Relaxed point defects in Sn3Ir2S3 (R-3)

Each is one defect in a periodic cell, named by the atoms that it adds and removes. Nearby atoms may have rearranged, and its site needn't be the most stable one. Unless it was free, the lattice is the bulk crystal's, which may come from another functional.

P in place of one S atom (Ir16PS23Sn24, charge +1), loosely relaxed in r2SCAN:
64
Lattice="-6.1878 -10.7176 0 -12.3756 0 0 0 -7.1451 -10.1246" pbc="T T T"
Sn -7.374 -12.448 -10.032
Sn -4.096 -10.895 -10.032
Sn -7.068 -8.833 -10.023
Sn -15.585 -17.179 -9.175
Sn -8.291 -15.641 -9.157
Sn -13.222 -9.913 -9.233
Ir -6.156 -14.305 -8.728
Ir -9.295 -8.968 -8.735
Ir -3.102 -8.907 -8.724
Ir -12.423 -14.284 -8.612
S -4.073 -13.022 -8.599
S -9.252 -11.443 -8.592
S -5.259 -7.71 -8.592
S -10.227 -14.489 -7.567
S -11.469 -9.079 -7.616
S -2.135 -6.95 -7.593
S -11.139 -5.4 -7.616
S -7.442 -5.395 -7.591
P -13.287 -12.656 -7.327
S -7.104 -13.754 -6.595
S -3.107 -10.011 -6.577
S -8.336 -8.42 -6.586
Ir -15.398 -12.5 -6.506
Ir -6.211 -7.156 -6.458
Ir -9.234 -12.513 -6.446
Ir -12.376 -7.146 -6.45
Sn -11.489 -11.366 -6.035
Sn -4.081 -5.815 -6.017
Sn -9.204 -4.318 -6.038
Sn -4.993 -9.009 -5.153
Sn -5.293 -12.633 -5.14
Sn -8.266 -10.535 -5.145
Sn -13.553 -8.87 -4.952
Sn -10.289 -7.341 -4.959
Sn -13.257 -5.241 -4.959
Sn -9.376 -13.585 -4.092
Sn -14.471 -12.048 -4.091
Sn -7.066 -6.524 -4.086
Ir -12.335 -10.72 -3.655
Ir -6.181 -10.726 -3.659
Ir -9.304 -5.352 -3.653
Ir -3.093 -5.384 -3.655
S -10.228 -9.458 -3.532
S -15.45 -7.866 -3.546
S -11.448 -4.128 -3.53
S -5.279 -5.518 -2.561
S -8.312 -3.392 -2.56
S -7.419 -12.478 -2.506
S -16.418 -10.908 -2.516
S -7.095 -8.778 -2.503
S -4.945 -1.819 -2.548
S -13.287 -10.17 -1.518
S -9.314 -6.432 -1.498
S -14.52 -4.851 -1.504
Ir -15.449 -8.952 -1.396
Ir -9.283 -8.904 -1.39
Ir -12.388 -3.583 -1.389
Ir -6.182 -3.579 -1.398
Sn -5.313 -7.785 -0.98
Sn -10.233 -2.252 -0.992
Sn -3.008 -0.7 -0.977
Sn -11.502 -9.029 -0.094
Sn -14.477 -6.975 -0.065
Sn -11.187 -5.411 -0.018

P in place of one S atom (Ir32PS47Sn48, charge -1), relaxed in r2SCAN:
128
Lattice="0 14.2901 5.0623 12.3756 -7.1451 5.0623 12.3756 7.1451 -5.0623" pbc="T T T"
Ir 15.455 5.338 -3.666
Ir 9.269 5.376 -3.665
Ir 12.419 10.713 -3.674
S 13.28 5.195 -2.557
S 10.232 7.341 -2.557
S 13.621 8.899 -2.549
S 9.264 4.281 -1.518
S 16.402 5.88 -1.521
S 11.454 11.273 -1.54
Ir 12.376 7.14 -1.396
Sn 13.264 2.938 -0.963
Sn 8.296 8.487 -0.971
Sn 15.572 10.001 -0.968
Sn 7.082 1.67 -0.087
Sn 19.462 1.699 -0.101
Sn 4.108 3.742 -0.096
Sn 16.493 3.75 -0.103
Sn 7.388 5.288 -0.093
Sn 13.26 12.386 -0.099
Sn 10.293 14.458 -0.104
Sn 13.566 16.004 -0.096
Sn 19.831 5.356 -0.002
Sn 11.178 5.424 0.092
Sn 14.459 6.965 0.095
Sn 11.479 9.041 0.088
Sn 2.987 0.709 0.963
Sn 15.373 0.713 0.968
Sn 10.268 2.228 0.976
Sn 22.656 2.251 0.953
Sn 5.301 7.773 0.967
Sn 17.679 7.767 0.965
Sn 9.175 11.427 0.97
Sn 16.454 12.952 0.966
Sn 11.489 18.489 0.965
Ir 9.263 -1.775 1.397
Ir 15.459 -1.805 1.394
Ir 6.19 3.57 1.398
Ir 12.397 3.572 1.396
Ir 18.558 3.571 1.394
Ir 3.074 8.945 1.398
Ir 9.268 8.912 1.398
Ir 15.456 8.947 1.398
Ir 21.638 8.89 1.408
Ir 6.213 14.287 1.397
Ir 12.377 14.285 1.395
Ir 18.582 14.293 1.397
S 7.104 -0.568 1.533
S 19.489 -0.554 1.529
S 2.167 4.825 1.516
S 14.532 4.834 1.522
S 9.3 6.426 1.507
S 13.294 10.156 1.524
S 8.345 15.552 1.523
S 15.484 17.147 1.516
P 21.673 6.474 1.56
S 13.284 -1.95 2.5
S 10.237 0.176 2.519
S 4.942 1.809 2.549
S 13.618 1.759 2.504
S 20.709 3.389 2.545
S 7.092 8.773 2.504
S 19.463 8.772 2.508
S 4.039 10.906 2.511
S 16.42 10.906 2.51
S 7.425 12.476 2.523
S 19.801 12.484 2.512
S 17.325 1.81 2.56
S 8.336 3.371 2.56
S 5.283 5.515 2.56
S 17.656 5.507 2.557
S 11.141 12.53 2.567
S 14.521 14.094 2.553
S 11.471 16.231 2.559
S 9.253 -2.868 3.541
S 16.409 -1.269 3.54
S 11.451 4.125 3.538
S 3.069 7.851 3.544
S 15.454 7.853 3.544
S 10.218 9.453 3.54
S 22.586 9.454 3.547
S 5.271 14.845 3.539
S 17.647 14.85 3.54
Ir 21.672 5.346 3.648
Ir 6.154 -0.015 3.664
Ir 12.387 -0.021 3.658
Ir 18.542 -0.005 3.669
Ir 9.297 5.343 3.659
Ir 3.105 5.371 3.666
Ir 15.481 5.372 3.668
Ir 6.18 10.714 3.673
Ir 12.356 10.712 3.669
Ir 18.562 10.717 3.667
Ir 9.295 16.091 3.67
Ir 15.489 16.055 3.663
Sn 13.259 -4.191 4.09
Sn 8.287 1.308 4.115
Sn 15.568 2.856 4.095
Sn 7.075 6.513 4.098
Sn 19.451 6.513 4.086
Sn 14.485 12.049 4.097
Sn 2.104 12.052 4.096
Sn 9.388 13.58 4.104
Sn 21.761 13.586 4.1
Sn 13.262 5.24 4.965
Sn 10.291 7.314 4.967
Sn 13.575 8.859 4.966
Sn 11.145 -1.692 5.202
Sn 14.457 -0.186 5.157
Sn 11.473 1.855 5.166
Sn 4.985 8.994 5.155
Sn 17.374 8.996 5.157
Sn 8.272 10.537 5.157
Sn 20.651 10.541 5.155
Sn 5.295 12.613 5.16
Sn 17.679 12.617 5.161
Sn 9.175 4.275 6.019
Sn 16.459 5.806 6.027
Sn 11.489 11.342 6.033
Ir 12.38 7.145 6.455
S 13.287 3.006 6.585
S 8.345 8.404 6.578
S 15.493 10.003 6.577
S 11.138 5.39 7.62
S 14.522 6.953 7.613
S 11.472 9.089 7.616
Ir 12.35 3.567 8.727
Ir 9.295 8.95 8.719
Ir 15.486 8.912 8.723

One interstitial H atom (HIr16S24Sn24, charge -1), loosely relaxed in r2SCAN:
65
Lattice="-6.1878 -10.7176 0 -12.3756 0 0 0 -7.1451 -10.1246" pbc="T T T"
Sn -7.392 -12.441 -10.02
Sn -7.107 -8.795 -10.043
Sn -4.59 -10.8 -9.5
Sn -15.58 -17.14 -9.171
Sn -8.297 -15.64 -9.168
Sn -13.319 -10.108 -9.205
Ir -12.378 -14.287 -8.748
Ir -6.166 -14.315 -8.736
Ir -9.305 -8.938 -8.733
Ir -3.103 -8.864 -8.691
S -16.385 -13.087 -8.61
S -9.268 -11.428 -8.612
S -5.272 -7.656 -8.602
H -5.767 -10.768 -8.122
S -13.615 -16.04 -7.588
S -10.244 -14.474 -7.584
S -13.281 -12.347 -7.587
S -11.493 -9.107 -7.639
S -2.114 -6.939 -7.608
S -11.136 -5.397 -7.611
S -7.106 -13.739 -6.6
S -15.453 -9.99 -6.557
S -8.336 -8.408 -6.591
Ir -15.442 -12.502 -6.459
Ir -9.274 -12.521 -6.461
Ir -12.366 -7.151 -6.452
Ir -6.212 -7.13 -6.464
Sn -11.502 -11.348 -6.045
Sn -4.081 -5.792 -6.037
Sn -9.169 -4.291 -6.03
Sn -5.301 -12.598 -5.199
Sn -8.267 -10.543 -5.174
Sn -5.003 -9.006 -5.187
Sn -13.558 -8.868 -4.957
Sn -10.275 -7.342 -4.973
Sn -13.248 -5.249 -4.968
Sn -9.386 -13.587 -4.091
Sn -14.48 -12.065 -4.097
Sn -7.04 -6.505 -4.078
Ir -12.345 -10.733 -3.668
Ir -6.186 -10.72 -3.684
Ir -9.287 -5.355 -3.676
Ir -3.09 -5.384 -3.692
S -15.457 -7.861 -3.564
S -11.44 -4.125 -3.558
S -10.219 -9.472 -3.546
S -8.327 -3.388 -2.568
S -7.426 -12.484 -2.521
S -16.423 -10.901 -2.525
S -7.085 -8.78 -2.51
S -5.265 -5.497 -2.523
S -4.95 -1.841 -2.533
S -14.458 -4.881 -1.567
S -13.294 -10.153 -1.537
S -9.304 -6.445 -1.526
Ir -15.457 -8.942 -1.41
Ir -9.272 -8.937 -1.404
Ir -12.377 -3.578 -1.418
Ir -6.219 -3.564 -1.394
Sn -5.3 -7.763 -0.978
Sn -10.271 -2.226 -0.978
Sn -3.007 -0.749 -0.959
Sn -14.441 -6.926 -0.159
Sn -11.488 -9.038 -0.107
Sn -11.179 -5.427 -0.112

One interstitial H atom (HIr16S24Sn24, atomic moments summing to 0.7 μB), loosely relaxed in r2SCAN:
65
Lattice="-6.1878 -10.7176 0 -12.3756 0 0 0 -7.1451 -10.1246" pbc="T T T"
Sn -7.399 -12.443 -10.036
Sn -4.129 -10.931 -10.027
Sn -7.096 -8.828 -10.042
Sn -15.601 -17.162 -9.171
Sn -13.266 -10.087 -9.174
Sn -8.383 -15.55 -9.067
Ir -12.391 -14.292 -8.745
Ir -6.176 -14.286 -8.738
Ir -9.309 -8.958 -8.741
Ir -3.133 -8.941 -8.742
S -4.058 -13.049 -8.608
S -9.288 -11.439 -8.62
S -5.286 -7.723 -8.609
S -13.636 -16.055 -7.601
S -13.297 -12.348 -7.591
S -11.491 -9.094 -7.63
S -2.156 -6.954 -7.631
S -11.156 -5.398 -7.623
S -10.334 -14.447 -7.489
S -7.128 -13.741 -6.587
S -3.114 -10.012 -6.593
S -8.354 -8.404 -6.596
Ir -15.473 -12.495 -6.474
Ir -9.298 -12.506 -6.459
Ir -12.392 -7.154 -6.462
Ir -6.224 -7.145 -6.487
Sn -11.524 -11.339 -6.046
Sn -4.1 -5.812 -6.027
Sn -9.194 -4.292 -6.048
Sn -5.312 -12.628 -5.173
Sn -8.278 -10.537 -5.177
Sn -5.003 -8.994 -5.184
Sn -13.587 -8.868 -4.973
Sn -10.302 -7.322 -4.974
Sn -13.275 -5.26 -4.971
Sn -9.393 -13.596 -4.117
Sn -14.502 -12.061 -4.104
Sn -7.058 -6.486 -4.13
Ir -12.37 -10.724 -3.67
Ir -6.187 -10.72 -3.7
Ir -3.113 -5.386 -3.669
Ir -9.298 -5.344 -3.681
S -3.097 -7.867 -3.557
S -11.462 -4.142 -3.551
S -10.253 -9.455 -3.533
S -7.049 -8.726 -2.64
S -5.295 -5.524 -2.559
S -8.339 -3.387 -2.561
S -4.985 -1.838 -2.585
S -7.431 -12.498 -2.546
S -16.435 -10.913 -2.527
S -13.291 -10.159 -1.523
S -9.283 -6.449 -1.536
S -14.537 -4.848 -1.527
Ir -15.468 -8.959 -1.408
Ir -9.224 -9.022 -1.41
Ir -12.409 -3.586 -1.413
Ir -6.206 -3.579 -1.404
Sn -5.334 -7.806 -0.976
Sn -10.285 -2.24 -0.981
Sn -3.046 -0.839 -1.023
H -7.965 -9.741 -0.554
Sn -11.458 -9.08 -0.06
Sn -14.473 -6.98 -0.115
Sn -11.184 -5.443 -0.117

One interstitial H atom (HIr32S48Sn48, charge +1), relaxed in r2SCAN:
129
Lattice="0 14.2901 5.0623 12.3756 -7.1451 5.0623 12.3756 7.1451 -5.0623" pbc="T T T"
Ir 15.451 5.341 -3.664
Ir 9.27 5.377 -3.659
Ir 12.403 10.722 -3.667
S 13.281 5.208 -2.556
S 10.233 7.339 -2.552
S 13.616 8.909 -2.553
S 9.276 4.266 -1.51
S 16.403 5.881 -1.52
S 11.456 11.276 -1.529
Ir 12.377 7.152 -1.397
Sn 13.267 2.962 -0.96
Sn 8.294 8.477 -0.97
Sn 15.575 10.01 -0.961
H 10.532 0.938 -0.543
Sn 7.101 1.629 -0.052
Sn 19.453 1.677 -0.096
Sn 16.479 3.746 -0.096
Sn 4.106 3.752 -0.099
Sn 7.381 5.288 -0.1
Sn 19.755 5.284 -0.095
Sn 13.271 12.393 -0.102
Sn 10.306 14.461 -0.118
Sn 13.583 16.01 -0.11
Sn 11.191 5.454 0.108
Sn 14.464 6.976 0.095
Sn 11.485 9.044 0.096
Sn 9.185 11.406 0.932
Sn 11.502 18.531 0.944
Sn 2.988 0.711 0.965
Sn 15.358 0.708 0.962
Sn 22.647 2.241 0.965
Sn 5.301 7.776 0.96
Sn 17.674 7.775 0.973
Sn 16.456 12.949 0.967
Sn 10.222 2.339 1.118
Ir 9.245 -1.775 1.389
Ir 15.449 -1.804 1.397
Ir 6.2 3.567 1.391
Ir 12.405 3.607 1.407
Ir 18.563 3.571 1.398
Ir 9.265 8.908 1.396
Ir 21.645 8.916 1.407
Ir 3.078 8.953 1.396
Ir 15.453 8.954 1.404
Ir 6.214 14.298 1.406
Ir 12.377 14.298 1.384
Ir 18.584 14.289 1.404
S 7.096 -0.57 1.536
S 19.483 -0.561 1.523
S 2.162 4.836 1.516
S 14.534 4.839 1.525
S 9.297 6.433 1.523
S 21.675 6.433 1.513
S 13.295 10.165 1.524
S 15.483 17.151 1.515
S 8.345 15.556 1.553
S 13.273 -1.939 2.504
S 10.219 0.196 2.506
S 13.611 1.766 2.507
S 20.706 3.38 2.549
S 5.284 5.51 2.547
S 7.089 8.764 2.507
S 19.468 8.77 2.51
S 4.046 10.909 2.508
S 16.421 10.91 2.519
S 7.397 12.452 2.473
S 11.13 12.521 2.535
S 19.801 12.477 2.52
S 14.517 14.099 2.549
S 11.513 16.267 2.486
S 4.948 1.811 2.554
S 17.323 1.809 2.553
S 8.303 3.393 2.589
S 17.659 5.519 2.558
S 9.262 -2.858 3.535
S 16.404 -1.263 3.538
S 3.081 7.853 3.538
S 15.448 7.86 3.548
S 10.212 9.45 3.544
S 22.596 9.46 3.547
S 17.637 14.844 3.541
S 5.285 14.853 3.545
S 11.463 4.152 3.556
Ir 6.159 -0.006 3.67
Ir 12.368 0.007 3.666
Ir 18.541 -0.007 3.66
Ir 9.293 5.34 3.67
Ir 21.669 5.34 3.654
Ir 3.111 5.375 3.662
Ir 15.484 5.38 3.666
Ir 6.184 10.71 3.667
Ir 12.345 10.715 3.663
Ir 18.564 10.712 3.674
Ir 9.409 16.027 3.717
Ir 15.48 16.058 3.662
Sn 9.286 13.435 4.029
Sn 13.264 -4.201 4.095
Sn 8.286 1.313 4.126
Sn 15.574 2.865 4.095
Sn 7.066 6.514 4.098
Sn 19.445 6.521 4.092
Sn 2.111 12.058 4.092
Sn 14.474 12.055 4.098
Sn 21.759 13.59 4.105
Sn 13.278 5.26 4.98
Sn 10.295 7.32 4.972
Sn 13.57 8.869 4.972
Sn 11.182 -1.718 5.154
Sn 14.462 -0.173 5.153
Sn 11.486 1.901 5.167
Sn 4.984 8.992 5.16
Sn 17.359 9.001 5.161
Sn 8.259 10.502 5.178
Sn 20.65 10.547 5.166
Sn 5.285 12.601 5.159
Sn 17.667 12.61 5.162
Sn 9.181 4.286 6.041
Sn 16.458 5.814 6.026
Sn 11.486 11.349 6.03
Ir 12.378 7.152 6.466
S 13.301 3.021 6.586
S 8.347 8.39 6.593
S 15.487 10.01 6.582
S 11.137 5.392 7.622
S 14.527 6.961 7.615
S 11.471 9.098 7.621
Ir 12.357 3.576 8.721
Ir 15.493 8.914 8.727
Ir 9.294 8.954 8.729

Os in place of one Ir atom (Ir15OsS24Sn24, charge +1), loosely relaxed in r2SCAN:
64
Lattice="-6.1878 -10.7176 0 -12.3756 0 0 0 -7.1451 -10.1246" pbc="T T T"
Sn -7.384 -12.429 -10.033
Sn -4.106 -10.913 -10.041
Sn -7.059 -8.819 -10.036
Sn -15.554 -17.16 -9.133
Sn -8.302 -15.612 -9.135
Sn -13.273 -10.109 -9.136
Ir -12.375 -14.288 -8.704
Ir -6.164 -14.266 -8.698
Ir -9.262 -8.969 -8.704
Ir -3.134 -8.934 -8.708
S -4.043 -13.021 -8.579
S -9.26 -11.43 -8.586
S -5.264 -7.705 -8.573
S -13.605 -16.045 -7.556
S -10.253 -14.47 -7.553
S -13.285 -12.361 -7.552
S -11.45 -9.08 -7.609
S -2.141 -6.969 -7.597
S -11.139 -5.358 -7.575
S -7.106 -13.706 -6.582
S -3.133 -10.008 -6.574
S -8.293 -8.437 -6.589
Os -12.37 -7.149 -6.634
Ir -15.458 -12.472 -6.439
Ir -9.27 -12.522 -6.441
Ir -6.217 -7.146 -6.444
Sn -11.5 -11.38 -5.995
Sn -4.114 -5.781 -5.99
Sn -9.142 -4.258 -5.985
Sn -5.301 -12.609 -5.134
Sn -8.27 -10.543 -5.132
Sn -4.998 -8.995 -5.129
Sn -13.551 -8.844 -4.991
Sn -10.31 -7.312 -4.992
Sn -13.258 -5.278 -4.985
Sn -9.37 -13.588 -4.073
Sn -14.482 -12.04 -4.069
Sn -7.082 -6.52 -4.07
Ir -12.349 -10.69 -3.653
Ir -6.189 -10.715 -3.635
Ir -9.314 -5.351 -3.65
Ir -3.086 -5.39 -3.649
S -10.223 -9.433 -3.533
S -15.442 -7.869 -3.533
S -11.471 -4.128 -3.528
S -4.95 -1.81 -2.551
S -16.431 -10.908 -2.487
S -7.09 -8.773 -2.483
S -5.283 -5.525 -2.547
S -8.329 -3.385 -2.545
S -1.239 -1.757 -2.488
S -13.299 -10.16 -1.51
S -9.301 -6.432 -1.497
S -14.511 -4.847 -1.513
Ir -15.46 -8.951 -1.378
Ir -9.273 -8.909 -1.381
Ir -12.4 -3.571 -1.379
Ir -6.189 -3.573 -1.4
Sn -10.26 -2.241 -0.951
Sn -3.004 -0.713 -0.953
Sn -5.309 -7.768 -0.948
Sn -11.491 -9.049 -0.08
Sn -14.468 -6.966 -0.078
Sn -11.179 -5.421 -0.078

Os in place of one Ir atom (Ir15OsS24Sn24, atomic moments summing to 0.9 μB), loosely relaxed in r2SCAN:
64
Lattice="-6.1878 -10.7176 0 -12.3756 0 0 0 -7.1451 -10.1246" pbc="T T T"
Sn -7.387 -12.43 -10.037
Sn -4.108 -10.906 -10.041
Sn -7.066 -8.82 -10.038
Sn -15.567 -17.155 -9.157
Sn -8.304 -15.621 -9.154
Sn -13.264 -10.095 -9.157
Ir -12.379 -14.288 -8.737
Ir -6.17 -14.277 -8.728
Ir -9.275 -8.958 -8.731
Ir -3.122 -8.928 -8.73
S -4.047 -13.025 -8.597
S -9.267 -11.427 -8.605
S -5.266 -7.702 -8.593
S -13.611 -16.043 -7.575
S -10.251 -14.472 -7.575
S -13.283 -12.35 -7.574
S -11.464 -9.087 -7.621
S -2.143 -6.963 -7.612
S -11.141 -5.375 -7.608
S -7.112 -13.713 -6.6
S -3.127 -10.011 -6.587
S -8.314 -8.421 -6.598
Os -12.376 -7.146 -6.584
Ir -15.46 -12.482 -6.456
Ir -9.278 -12.518 -6.458
Ir -6.213 -7.141 -6.46
Sn -11.504 -11.362 -6.022
Sn -4.098 -5.791 -6.02
Sn -9.162 -4.272 -6.016
Sn -5.309 -12.611 -5.16
Sn -8.274 -10.536 -5.156
Sn -4.997 -9 -5.158
Sn -13.547 -8.849 -4.985
Sn -10.312 -7.309 -4.989
Sn -13.263 -5.274 -4.987
Sn -9.374 -13.584 -4.095
Sn -14.49 -12.041 -4.09
Sn -7.076 -6.524 -4.09
Ir -12.354 -10.712 -3.666
Ir -6.191 -10.716 -3.664
Ir -3.099 -5.38 -3.668
Ir -9.297 -5.344 -3.666
S -15.454 -7.865 -3.553
S -10.226 -9.446 -3.548
S -11.462 -4.124 -3.546
S -5.29 -5.523 -2.559
S -8.33 -3.376 -2.553
S -4.944 -1.816 -2.557
S -7.424 -12.474 -2.506
S -16.435 -10.902 -2.505
S -7.096 -8.777 -2.502
S -13.299 -10.161 -1.528
S -9.299 -6.43 -1.516
S -14.524 -4.84 -1.527
Ir -15.462 -8.945 -1.396
Ir -9.279 -8.911 -1.396
Ir -12.401 -3.574 -1.399
Ir -6.19 -3.573 -1.403
Sn -5.315 -7.774 -0.97
Sn -10.27 -2.233 -0.969
Sn -2.994 -0.71 -0.967
Sn -11.492 -9.049 -0.096
Sn -14.474 -6.963 -0.094
Sn -11.179 -5.418 -0.095

Os in place of one Ir atom (Ir31OsS48Sn48, charge -1), relaxed in r2SCAN:
128
Lattice="0 14.2901 5.0623 12.3756 -7.1451 5.0623 12.3756 7.1451 -5.0623" pbc="T T T"
Ir 15.454 5.344 -3.665
Ir 9.263 5.376 -3.664
Ir 12.402 10.719 -3.667
S 13.277 5.198 -2.558
S 10.234 7.334 -2.556
S 13.61 8.909 -2.549
S 9.26 4.287 -1.516
S 16.401 5.886 -1.519
S 11.434 11.28 -1.532
Ir 12.373 7.143 -1.393
Sn 13.258 2.942 -0.968
Sn 8.299 8.487 -0.97
Sn 15.568 10.016 -0.959
Sn 7.077 1.677 -0.09
Sn 19.462 1.687 -0.093
Sn 4.101 3.749 -0.092
Sn 16.479 3.755 -0.091
Sn 7.385 5.293 -0.089
Sn 19.771 5.302 -0.079
Sn 13.252 12.395 -0.096
Sn 10.308 14.431 -0.128
Sn 13.559 16.012 -0.092
Sn 11.176 5.428 0.097
Sn 14.457 6.975 0.098
Sn 11.472 9.053 0.083
Sn 9.157 11.421 0.932
Sn 2.984 0.712 0.966
Sn 15.37 0.71 0.967
Sn 10.266 2.235 0.968
Sn 22.636 2.246 0.969
Sn 5.303 7.776 0.971
Sn 17.682 7.776 0.978
Sn 16.449 12.961 0.97
Sn 11.484 18.49 0.966
Ir 9.264 -1.763 1.396
Ir 15.458 -1.803 1.397
Ir 6.186 3.575 1.4
Ir 12.396 3.574 1.396
Ir 18.562 3.575 1.395
Ir 9.264 8.91 1.405
Ir 21.642 8.914 1.4
Ir 3.077 8.954 1.399
Ir 15.451 8.953 1.4
Ir 6.204 14.297 1.406
Ir 12.377 14.3 1.403
Ir 18.583 14.297 1.398
S 7.106 -0.556 1.529
S 19.484 -0.553 1.53
S 2.156 4.836 1.523
S 14.525 4.839 1.519
S 9.298 6.425 1.518
S 21.675 6.414 1.528
S 13.289 10.162 1.525
S 8.339 15.557 1.528
S 15.487 17.154 1.523
S 13.281 -1.943 2.501
S 10.232 0.19 2.515
S 13.615 1.761 2.508
S 20.722 3.388 2.549
S 7.091 8.772 2.511
S 19.462 8.785 2.497
S 4.041 10.915 2.51
S 16.416 10.913 2.51
S 7.429 12.48 2.519
S 19.803 12.485 2.51
S 4.942 1.815 2.558
S 17.327 1.817 2.558
S 8.328 3.377 2.558
S 5.279 5.52 2.562
S 17.647 5.527 2.554
S 11.143 12.54 2.566
S 14.525 14.098 2.559
S 11.465 16.236 2.556
S 9.259 -2.862 3.54
S 16.406 -1.263 3.544
S 11.452 4.125 3.539
S 3.068 7.862 3.547
S 15.45 7.857 3.544
S 10.214 9.461 3.539
S 22.587 9.47 3.55
S 17.647 14.852 3.542
Os 21.681 5.32 3.641
S 5.266 14.849 3.55
Ir 6.161 -0.004 3.669
Ir 12.378 -0.004 3.669
Ir 18.542 0.001 3.671
Ir 9.294 5.336 3.667
Ir 3.099 5.384 3.669
Ir 15.475 5.377 3.661
Ir 6.181 10.719 3.671
Ir 12.354 10.717 3.67
Ir 18.561 10.727 3.663
Ir 9.289 16.101 3.671
Ir 15.487 16.059 3.669
Sn 13.255 -4.199 4.094
Sn 8.289 1.33 4.108
Sn 15.572 2.867 4.098
Sn 7.071 6.515 4.1
Sn 19.474 6.482 4.12
Sn 2.104 12.056 4.097
Sn 14.485 12.054 4.098
Sn 9.388 13.583 4.09
Sn 21.761 13.585 4.103
Sn 13.264 5.249 4.966
Sn 10.288 7.324 4.962
Sn 13.575 8.866 4.967
Sn 17.383 8.994 5.148
Sn 11.171 -1.719 5.159
Sn 14.462 -0.176 5.159
Sn 11.479 1.886 5.163
Sn 4.986 9.003 5.16
Sn 8.271 10.548 5.154
Sn 20.649 10.53 5.16
Sn 5.294 12.619 5.16
Sn 17.675 12.614 5.162
Sn 9.176 4.279 6.032
Sn 16.462 5.815 6.018
Sn 11.488 11.353 6.027
Ir 12.373 7.147 6.453
S 13.292 3.017 6.586
S 8.344 8.412 6.578
S 15.494 10.005 6.579
S 11.135 5.392 7.616
S 14.517 6.957 7.613
S 11.469 9.093 7.612
Ir 12.35 3.576 8.725
Ir 9.297 8.95 8.723
Ir 15.482 8.914 8.729

One Ir vacancy (Ir15S24Sn24, net moment 1 μB), relaxed in r2SCAN:
63
Lattice="6.1878 10.7176 0 6.1878 -10.7176 0 6.1878 3.5725 -10.1246" pbc="T T T"
Sn 14.459 -0.196 -9.991
Sn 11.475 1.889 -10.007
Sn 11.152 -1.713 -9.947
Sn 9.173 4.288 -9.154
Sn 10.238 -4.895 -9.089
Sn 11.491 11.309 -9.13
Ir 12.4 -3.588 -8.684
Ir 9.252 1.784 -8.732
Ir 15.466 1.777 -8.685
Ir 12.37 7.114 -8.717
S 9.235 -0.668 -8.623
S 13.292 2.991 -8.576
S 8.362 8.393 -8.568
S 10.232 -6.974 -7.572
S 7.088 1.666 -7.635
S 7.431 5.315 -7.593
S 11.132 5.351 -7.553
S 14.476 6.899 -7.552
S 11.556 9.07 -7.511
S 10.209 2.234 -6.559
S 11.523 -3.095 -6.499
S 9.279 11.404 -6.546
Ir 12.329 3.522 -6.436
Ir 6.194 3.552 -6.429
Ir 9.348 8.934 -6.427
Sn 7.22 -0.5 -6.039
Sn 14.451 4.906 -6.028
Sn 9.403 6.416 -6
Sn 13.549 1.672 -5.153
Sn 13.294 -1.953 -5.145
Sn 10.108 0.069 -5.041
Sn 8.285 3.39 -4.952
Sn 5.303 5.474 -4.962
Sn 4.991 1.838 -4.936
Sn 4.121 -1.367 -4.072
Sn 11.491 4.17 -4.071
Sn 9.28 -2.792 -4.017
Ir 9.257 -5.352 -3.675
Ir 12.355 -0.06 -3.674
Ir 6.243 -0.023 -3.633
Ir 9.277 5.357 -3.632
S 8.312 1.284 -3.466
S 3.099 2.868 -3.536
S 7.12 6.561 -3.497
S 7.084 -5.527 -2.533
S 4.051 -3.401 -2.519
S 7.427 -1.826 -2.476
S 11.463 1.918 -2.494
S 8.315 10.526 -2.527
S 11.183 -1.765 -2.416
S 5.247 0.545 -1.515
S 9.274 4.266 -1.48
S 4.025 5.877 -1.513
Ir 3.091 1.772 -1.397
Ir 6.174 7.119 -1.363
Ir 6.181 -3.589 -1.349
Ir 9.293 1.793 -1.348
Sn 2.106 -2.244 -0.961
Sn 7.058 -7.778 -0.937
Sn 9.395 -0.71 -0.899
Sn 7.072 1.656 -0.069
Sn 4.102 3.739 -0.085
Sn 7.401 5.282 -0.051

In in place of one Sn atom (InIr16S24Sn23, charge +1), loosely relaxed in r2SCAN:
64
Lattice="-6.1878 -10.7176 0 -12.3756 0 0 0 -7.1451 -10.1246" pbc="T T T"
Sn -7.377 -12.45 -10.015
Sn -4.101 -10.869 -10.018
Sn -7.069 -8.833 -10.034
Sn -15.571 -17.17 -9.157
Sn -8.306 -15.64 -9.167
Sn -13.266 -10.084 -9.177
Ir -12.376 -14.306 -8.706
Ir -6.165 -14.312 -8.716
Ir -9.294 -8.973 -8.732
Ir -3.101 -8.901 -8.674
S -4.047 -13.031 -8.607
S -9.265 -11.445 -8.601
S -5.255 -7.697 -8.619
S -10.242 -14.488 -7.57
S -13.286 -12.353 -7.572
S -11.48 -9.097 -7.626
S -2.127 -6.959 -7.605
S -11.135 -5.406 -7.607
S -7.42 -5.352 -7.579
S -7.11 -13.753 -6.58
S -15.48 -10.03 -6.575
S -8.34 -8.43 -6.59
Ir -15.478 -12.488 -6.466
Ir -9.268 -12.529 -6.459
Ir -12.372 -7.16 -6.461
Ir -6.213 -7.18 -6.471
Sn -11.502 -11.354 -6.036
Sn -4.082 -5.824 -6.036
Sn -9.176 -4.291 -6.038
Sn -5.311 -12.634 -5.14
Sn -8.285 -10.548 -5.138
Sn -4.982 -9.02 -5.149
Sn -13.566 -8.876 -4.96
Sn -10.285 -7.338 -4.964
Sn -13.267 -5.263 -4.964
Sn -9.399 -13.6 -4.091
Sn -14.478 -12.083 -4.101
Sn -7.058 -6.527 -4.103
Ir -12.361 -10.733 -3.665
Ir -3.108 -5.405 -3.664
Ir -9.283 -5.349 -3.673
Ir -6.202 -10.725 -3.614
S -10.246 -9.46 -3.508
S -15.467 -7.877 -3.544
S -11.447 -4.154 -3.543
S -8.311 -3.401 -2.557
S -4.977 -1.856 -2.586
S -1.234 -1.826 -2.567
S -16.426 -10.918 -2.51
S -7.105 -8.767 -2.51
S -5.287 -5.531 -2.547
S -13.298 -10.182 -1.523
S -9.279 -6.42 -1.518
S -14.526 -4.851 -1.524
Ir -15.448 -8.959 -1.398
Ir -9.305 -8.851 -1.417
Ir -12.394 -3.606 -1.419
Ir -6.187 -3.597 -1.39
Sn -5.304 -7.776 -0.968
Sn -10.258 -2.262 -0.984
In -2.999 -0.735 -1.013
Sn -11.492 -9.068 -0.081
Sn -14.467 -6.968 -0.085
Sn -11.174 -5.443 -0.08
